Relaxed structures from a DFT study of gaseous Ga(SH); name: (sulfanyl)gallium

They can include metastable forms and fragments. An ion may have rearranged or come apart. Learned potentials proposed many of the starting structures.

The neutral form of Ga(SH) (1 Ga, 1 H and 1 S atoms, singlet), relaxed in ωB97X-D3(BJ):
3
pbc="F F F"
Ga 0.457 -1.027 1.116
S -0.791 0.237 -0.317
H 0.334 0.79 -0.799

The cation of Ga(SH) (1 Ga, 1 H and 1 S atoms, charge +1, doublet), relaxed in ωB97X-D3(BJ):
3
pbc="F F F"
Ga 0.446 -1.011 1.08
S -0.783 0.223 -0.292
H 0.338 0.788 -0.789

The anion of Ga(SH) (1 Ga, 1 H and 1 S atoms, charge -1, doublet), relaxed in ωB97X-D3(BJ):
3
pbc="F F F"
Ga 0.563 -1.084 1.206
S -0.776 0.217 -0.289
H 0.213 0.866 -0.917
